Relaxed point defects in Ta7C6B2 (P63/mmc)

Each is one defect in a periodic cell, named by the atoms that it adds and removes. Nearby atoms may have rearranged, and its site needn't be the most stable one. Unless it was free, the lattice is the bulk crystal's, which may come from another functional.

One interstitial H atom (B16C48HTa56), relaxed in r2SCAN with the lattice free:
121
Lattice="3.1344 5.4289 0 3.1344 -5.4289 0 0 0 -37.8237" pbc="T T T"
C 3.135 -1.812 -36.563
C 1.568 0.903 -36.565
C 4.703 0.903 -36.563
C 3.135 3.617 -36.563
Ta 3.138 -3.623 -35.256
Ta 1.568 -0.904 -35.256
Ta 3.133 1.806 -35.256
Ta 4.703 -0.907 -35.247
C 1.568 -2.716 -33.957
C 3.137 -0.003 -33.96
C 1.568 2.714 -33.96
C 3.134 5.426 -33.96
Ta 3.136 -1.811 -32.705
Ta 1.568 0.903 -32.732
Ta 4.703 0.903 -32.705
Ta 3.135 3.617 -32.705
C 3.124 -3.615 -31.383
C 1.568 -0.92 -31.383
C 3.147 1.814 -31.383
C 4.703 -0.907 -31.345
Ta 1.568 -2.716 -30.051
Ta 4.703 -2.698 -30.04
Ta 3.151 -0.011 -30.04
Ta 6.254 -0.011 -30.04
H 1.568 0.903 -30.025
B 3.137 -3.622 -28.364
B 3.133 -1.813 -28.357
B 1.568 -0.905 -28.364
B 4.703 -0.907 -28.356
B 4.703 0.905 -28.357
B 3.134 1.807 -28.364
B 3.137 3.616 -28.357
B 1.568 0.903 -28.213
Ta 1.568 -2.716 -26.696
Ta 4.703 -2.704 -26.694
Ta 3.146 -0.008 -26.694
Ta 6.259 -0.008 -26.694
C 3.131 -3.619 -25.38
C 1.568 -0.912 -25.38
C 4.703 -0.907 -25.377
C 3.14 1.81 -25.38
Ta 1.568 0.903 -24.056
Ta 3.137 -1.81 -24.048
Ta 4.703 0.901 -24.048
Ta 3.133 3.618 -24.048
C 1.568 -2.716 -22.797
C 0.003 -0.001 -22.796
C 3.133 -0.001 -22.796
C 1.568 2.71 -22.796
Ta 3.136 -3.622 -21.5
Ta 1.568 -0.906 -21.5
Ta 4.703 -0.907 -21.498
Ta 3.135 1.807 -21.5
C 3.135 -1.812 -20.193
C 1.568 0.903 -20.191
C 4.703 0.904 -20.193
C 3.136 3.617 -20.193
Ta 1.568 -2.716 -18.903
Ta 3.137 -0.003 -18.902
Ta 1.568 2.714 -18.902
Ta 3.134 5.426 -18.902
C 3.135 -3.621 -17.615
C 1.568 -0.907 -17.615
C 4.703 -0.907 -17.615
C 3.136 1.808 -17.615
Ta 3.137 -1.811 -16.309
Ta 1.568 0.903 -16.308
Ta 4.703 0.901 -16.309
Ta 3.134 3.618 -16.309
C 1.568 -2.716 -15.009
C 0.001 -0.002 -15.009
C 3.135 -0.002 -15.009
C 1.568 2.712 -15.009
Ta 3.137 -3.622 -13.754
Ta 1.568 -0.905 -13.754
Ta 4.703 -0.907 -13.758
Ta 3.134 1.807 -13.754
C 3.135 -1.812 -12.433
C 1.568 0.903 -12.432
C 4.703 0.903 -12.433
C 3.135 3.617 -12.433
Ta 1.568 -2.716 -11.108
Ta 3.136 -0.002 -11.109
Ta 1.568 2.713 -11.109
Ta 3.134 5.426 -11.109
B 3.135 -3.621 -9.466
B 3.135 -1.812 -9.465
B 1.568 -0.907 -9.466
B 4.703 -0.907 -9.467
B 1.568 0.903 -9.467
B 4.703 0.903 -9.465
B 3.135 1.808 -9.466
B 3.135 3.617 -9.465
Ta 1.568 -2.716 -7.822
Ta 0.001 -0.002 -7.823
Ta 3.135 -0.002 -7.823
Ta 1.568 2.713 -7.823
C 3.135 -1.812 -6.499
C 1.568 0.903 -6.499
C 4.703 0.904 -6.499
C 3.136 3.617 -6.499
Ta 3.136 -3.621 -5.178
Ta 1.568 -0.906 -5.178
Ta 4.703 -0.907 -5.181
Ta 3.135 1.807 -5.178
C 1.568 -2.716 -3.924
C 3.136 -0.002 -3.924
C 1.568 2.713 -3.924
C 3.135 5.426 -3.924
Ta 3.136 -1.811 -2.624
Ta 1.568 0.903 -2.62
Ta 4.703 0.902 -2.624
Ta 3.134 3.618 -2.624
C 3.135 -3.621 -1.318
C 1.568 -0.907 -1.318
C 4.703 -0.907 -1.317
C 3.136 1.808 -1.318
Ta 1.568 -2.716 -0.036
Ta 0.001 -0.002 -0.031
Ta 3.135 -0.002 -0.031
Ta 1.568 2.712 -0.031
